Relaxed surfaces of YCu6Pd4Au2 (Immm)

Miller indices refer to the conventional cell with roughly a = 5.0 Å, b = 8.6 Å, c = 8.8 Å. A slab's termination, or an adsorbate's site, needn't be the most stable one. Unless it was free, the lattice is the bulk crystal's, which may come from another functional.

A (001) slab with H added as an adsorbate (4 Au, 12 Cu, 1 H, 8 Pd and 2 Y atoms), relaxed in RPBE with the first 13 atoms held:
27
Lattice="5.1171 0 0 0 8.7278 0 0 0 22.9636" pbc="T T F"
Au 2.559 4.364 6.533
Cu 2.559 0 7.265
Cu 1.294 2.194 7.284
Cu 3.823 2.194 7.284
Cu 1.294 6.534 7.284
Cu 3.823 6.534 7.284
Cu 0 4.364 7.405
Au 0 0 8.02
Pd 2.559 1.395 9.535
Pd 0 2.742 9.535
Y 2.559 4.364 9.535
Pd 0 5.985 9.535
Pd 2.559 7.333 9.535
Au 0.001 0 10.83
Cu 0 4.364 11.667
Cu 1.302 2.216 11.787
Cu 3.815 2.215 11.785
Cu 1.302 6.512 11.787
Cu 3.815 6.513 11.785
Cu 2.56 0 11.855
Au 2.559 4.364 13.111
Y 0 0 13.821
Pd 5.113 2.943 13.918
Pd 5.113 5.785 13.918
Pd 2.56 1.539 14.051
Pd 2.56 7.189 14.051
H 2.455 0 14.931

A (001) slab with H added as an adsorbate (4 Au, 12 Cu, 1 H, 8 Pd and 2 Y atoms), relaxed in RPBE with the first 13 atoms held:
27
Lattice="5.1171 0 0 0 8.7278 0 0 0 22.9636" pbc="T T F"
Au 2.559 4.364 6.533
Cu 2.559 0 7.265
Cu 1.294 2.194 7.284
Cu 3.823 2.194 7.284
Cu 1.294 6.534 7.284
Cu 3.823 6.534 7.284
Cu 0 4.364 7.405
Au 0 0 8.02
Pd 2.559 1.395 9.535
Pd 0 2.742 9.535
Y 2.559 4.364 9.535
Pd 0 5.985 9.535
Pd 2.559 7.333 9.535
Au 0.015 0.007 10.82
Cu 5.108 4.368 11.67
Cu 1.3 2.232 11.798
Cu 3.824 2.201 11.788
Cu 1.306 6.519 11.781
Cu 3.828 6.53 11.784
Cu 2.564 0.005 11.873
Au 2.594 4.376 13.047
Y 5.111 8.711 13.807
Pd 0.015 5.798 13.929
Pd 2.511 1.575 14.03
Pd 5.082 2.948 13.983
Pd 2.567 7.171 14.008
H 0.983 1.895 14.962

A (001) slab with OH added as an adsorbate (4 Au, 12 Cu, 1 H, 1 O, 8 Pd and 2 Y atoms), relaxed in RPBE with the first 13 atoms held:
28
Lattice="5.1171 0 0 0 8.7278 0 0 0 22.9636" pbc="T T F"
Au 2.559 4.364 6.533
Cu 2.559 0 7.265
Cu 1.294 2.194 7.284
Cu 3.823 2.194 7.284
Cu 1.294 6.534 7.284
Cu 3.823 6.534 7.284
Cu 0 4.364 7.405
Au 0 0 8.02
Pd 2.559 1.395 9.535
Pd 0 2.742 9.535
Y 2.559 4.364 9.535
Pd 0 5.985 9.535
Pd 2.559 7.333 9.535
Au 0 0 10.854
Cu 5.117 4.364 11.642
Cu 1.296 2.199 11.77
Cu 3.82 2.199 11.77
Cu 1.296 6.529 11.77
Cu 3.82 6.529 11.77
Cu 2.558 0 11.907
Au 2.558 4.364 13.01
Pd 5.116 2.967 13.887
Pd 5.116 5.762 13.887
Pd 2.557 1.624 13.979
Pd 2.557 7.104 13.979
Y 5.115 0.001 14.196
O 5.106 -0.001 16.21
H 5.081 8.721 17.173

A (001) slab (4 Au, 12 Cu, 8 Pd and 2 Y atoms), relaxed in RPBE with the first 13 atoms held:
26
Lattice="5.1171 0 0 0 8.7278 0 0 0 22.9636" pbc="T T F"
Au 2.559 4.364 6.533
Cu 2.559 0 7.265
Cu 1.294 2.194 7.284
Cu 3.823 2.194 7.284
Cu 1.294 6.534 7.284
Cu 3.823 6.534 7.284
Cu 0 4.364 7.405
Au 0 0 8.02
Pd 2.559 1.395 9.535
Pd 0 2.742 9.535
Y 2.559 4.364 9.535
Pd 0 5.985 9.535
Pd 2.559 7.333 9.535
Au 0 0 10.824
Cu 0 4.364 11.677
Cu 1.299 2.213 11.785
Cu 3.818 2.213 11.785
Cu 1.299 6.515 11.785
Cu 3.818 6.515 11.785
Cu 2.559 0 11.866
Au 2.559 4.364 13.083
Y 0 0 13.805
Pd 0 2.921 13.933
Pd 0 5.807 13.933
Pd 2.559 1.547 14.011
Pd 2.559 7.181 14.011
